Relaxed structures: Y2Pd4GaSn3

One point defect at a time was put into Y2Pd4GaSn3: Y vacancy; Pd vacancy (site 3 of 3); Sn vacancy (5-fold site). The perfect cell has 30 atoms. Its lattice was held, and the atoms relaxed.

Y2Pd4GaSn3 (P-4m2), relaxed in r2SCAN:
{"group": "P-4m2", "cell": {"a": 4.383, "c": 10.819}, "sites": [["Ga", "1c", 0.5, 0.5, 0.5], ["Pd", "1a", 0, 0, 0], ["Pd", "1b", 0.5, 0.5, 0], ["Pd", "2g", 0, 0.5, 0.3717], ["Sn", "1d", 0, 0, 0.5], ["Sn", "2g", 0, 0.5, 0.1354], ["Y", "2g", 0, 0.5, 0.7459]]}

Y2Pd4GaSn3 (P-4m2), relaxed in PBEsol:
{"group": "P-4m2", "cell": {"a": 4.336, "c": 10.819}, "sites": [["Ga", "1c", 0.5, 0.5, 0.5], ["Pd", "1a", 0, 0, 0], ["Pd", "1b", 0.5, 0.5, 0], ["Pd", "2g", 0, 0.5, 0.3709], ["Sn", "1d", 0, 0, 0.5], ["Sn", "2g", 0, 0.5, 0.1364], ["Y", "2g", 0, 0.5, 0.7454]]}

A neutral Y vacancy in Y2Pd4GaSn3 (P-4m2), 30-atom cell, relaxed in r2SCAN:
29
Lattice="4.3835 4.3835 0 -8.767 4.3835 0 0 0 10.8193" pbc="T T T"
Pd -4.383 4.383 0.087
Pd -2.192 6.575 0.077
Sn -2.113 4.309 1.472
Sn 2.192 4.383 1.49
Sn -6.654 4.458 1.472
Y -4.418 2.226 2.759
Y -4.349 6.541 2.759
Pd -6.492 4.332 4.026
Pd -2.275 4.435 4.026
Pd 2.192 4.383 4.046
Sn -8.733 4.401 5.333
Sn -0.033 4.366 5.333
Ga -2.212 2.196 5.405
Ga -6.555 6.571 5.405
Sn -4.383 4.383 5.515
Ga -2.192 6.575 5.464
Pd 0 2.192 6.767
Pd -0.009 6.524 6.829
Pd -4.374 6.626 6.829
Y -6.604 4.388 8.041
Y -2.163 4.379 8.041
Y 2.192 4.383 7.993
Sn 0 2.192 9.332
Sn -4.416 2.239 9.372
Sn -4.351 6.528 9.372
Pd -2.205 2.163 10.78
Pd 2.205 2.22 10.78
Pd 0.029 4.404 10.771
Pd 4.354 4.363 10.771

A neutral Y vacancy in Y2Pd4GaSn3 (P-4m2), 30-atom cell, relaxed in PBEsol:
29
Lattice="4.3355 4.3355 0 -8.6711 4.3355 0 0 0 10.8186" pbc="T T T"
Pd -4.336 4.336 0.129
Pd -2.168 6.503 0.117
Sn -2.059 4.234 1.484
Sn 2.168 4.336 1.495
Sn -6.612 4.437 1.484
Y -4.381 2.216 2.758
Y -4.29 6.455 2.758
Pd -6.408 4.28 4.017
Pd 2.168 4.336 4.032
Pd -2.263 4.391 4.017
Sn -0.037 4.316 5.325
Sn -8.634 4.355 5.325
Ga -2.19 2.17 5.399
Ga -6.481 6.501 5.399
Sn -4.336 4.336 5.535
Ga -2.168 6.503 5.47
Pd 0 2.168 6.775
Pd -0.004 6.441 6.84
Pd -4.331 6.566 6.84
Y -6.542 4.35 8.036
Y -2.129 4.321 8.036
Y 2.168 4.336 8
Sn 0 2.168 9.322
Sn -4.394 2.241 9.364
Sn -4.277 6.43 9.364
Pd -2.191 2.133 10.758
Pd 2.191 2.203 10.758
Pd 4.299 4.305 10.75
Pd 0.037 4.367 10.75

A neutral Pd vacancy (site 3 of 3) in Y2Pd4GaSn3 (P-4m2), 30-atom cell, relaxed in r2SCAN:
29
Lattice="4.3835 4.3835 0 -8.767 4.3835 0 0 0 10.8193" pbc="T T T"
Pd -2.192 6.575 0.037
Sn -2.181 4.338 1.462
Sn -6.586 4.429 1.462
Sn 2.192 4.383 1.485
Y 0 2.192 2.748
Y -4.331 6.586 2.754
Y -0.052 6.565 2.754
Pd -6.683 4.369 4.055
Pd -2.084 4.398 4.055
Pd 2.192 4.383 4.109
Ga -2.213 2.197 5.387
Sn -4.383 4.383 5.386
Ga -6.554 6.57 5.387
Ga -2.192 6.575 5.416
Sn 0.006 0.365 5.695
Sn -0.006 4.018 5.695
Pd 0.028 6.487 6.731
Pd -4.412 6.664 6.731
Y -6.517 4.333 8.104
Y -2.25 4.434 8.104
Y 2.192 4.383 8.121
Sn 0 2.192 8.993
Sn -4.382 6.591 9.346
Sn -0.001 6.559 9.346
Pd -2.106 2.167 10.717
Pd 2.106 2.216 10.717
Pd -0.014 0.085 10.754
Pd 0.014 4.299 10.754
Pd -4.383 4.383 10.817

A neutral Pd vacancy (site 3 of 3) in Y2Pd4GaSn3 (P-4m2), 30-atom cell, relaxed in PBEsol:
29
Lattice="4.3355 4.3355 0 -8.6711 4.3355 0 0 0 10.8186" pbc="T T T"
Pd -4.336 4.336 0.009
Pd -2.168 6.503 0.056
Sn -2.149 4.279 1.47
Sn 2.168 4.336 1.479
Sn -6.522 4.393 1.47
Y 0 2.168 2.764
Y -4.282 6.511 2.761
Y -0.053 6.496 2.761
Pd -6.619 4.329 4.049
Pd -2.052 4.342 4.049
Pd 2.168 4.336 4.09
Ga -2.199 2.165 5.403
Sn -4.336 4.336 5.382
Ga -6.472 6.506 5.403
Ga -2.168 6.503 5.417
Sn 0.001 0.36 5.706
Sn -0.001 3.976 5.706
Pd 0.018 6.419 6.753
Pd -4.354 6.587 6.753
Y -6.434 4.283 8.101
Y 2.168 4.336 8.119
Y -2.237 4.388 8.101
Sn 0 2.168 8.929
Sn -4.329 6.521 9.348
Sn -0.007 6.485 9.348
Pd -0.013 0.103 10.733
Pd -2.07 2.144 10.697
Pd 2.07 2.192 10.697
Pd 0.013 4.233 10.733

A neutral Sn vacancy (5-fold site) in Y2Pd4GaSn3 (P-4m2), 30-atom cell, relaxed in r2SCAN:
29
Lattice="4.3835 4.3835 0 -8.767 4.3835 0 0 0 10.8193" pbc="T T T"
Pd -4.383 4.383 0.056
Pd -2.192 6.575 0.089
Sn 2.192 4.383 1.306
Sn -2.113 4.276 1.401
Sn -6.654 4.491 1.401
Y -4.274 6.541 2.65
Y -0.109 6.609 2.65
Y 0 2.192 2.699
Pd 2.192 4.383 3.945
Pd -6.708 4.369 4.036
Pd -2.059 4.398 4.036
Ga -2.285 2.158 5.252
Ga -6.482 6.609 5.252
Sn -4.383 4.383 5.387
Ga -2.192 6.575 5.386
Sn -0.032 0.442 5.724
Sn 0.032 3.941 5.724
Pd 0.017 6.464 6.708
Pd -4.401 6.687 6.708
Pd 0 2.192 8.213
Y -2.183 4.345 8.169
Y -6.584 4.422 8.169
Y 2.192 4.383 8.245
Sn -4.364 6.578 9.357
Sn -0.019 6.573 9.357
Pd -1.97 2.177 10.447
Pd 1.97 2.206 10.447
Pd -0.013 0.237 10.473
Pd 0.013 4.147 10.473

A neutral Sn vacancy (5-fold site) in Y2Pd4GaSn3 (P-4m2), 30-atom cell, relaxed in PBEsol:
29
Lattice="4.3355 4.3355 0 -8.6711 4.3355 0 0 0 10.8186" pbc="T T T"
Pd -4.336 4.336 0.063
Pd -2.168 6.503 0.112
Sn 2.168 4.336 1.304
Sn -2.073 4.206 1.4
Sn -6.598 4.465 1.4
Y -4.226 6.465 2.648
Y -0.11 6.542 2.648
Y 0 2.168 2.73
Pd 2.168 4.336 3.932
Pd -6.644 4.323 4.019
Pd -2.027 4.348 4.019
Ga -2.271 2.131 5.265
Ga -6.4 6.54 5.265
Sn -4.336 4.336 5.375
Ga -2.168 6.503 5.384
Sn -0.032 0.436 5.731
Sn 0.032 3.9 5.731
Pd 0.009 6.397 6.73
Pd -4.345 6.609 6.73
Pd 0 2.168 8.226
Y -2.166 4.288 8.161
Y 2.168 4.336 8.234
Y -6.505 4.383 8.161
Sn -4.296 6.502 9.353
Sn -0.039 6.504 9.353
Pd -1.955 2.151 10.429
Pd 1.955 2.184 10.429
Pd -0.015 0.241 10.459
Pd 0.015 4.095 10.459
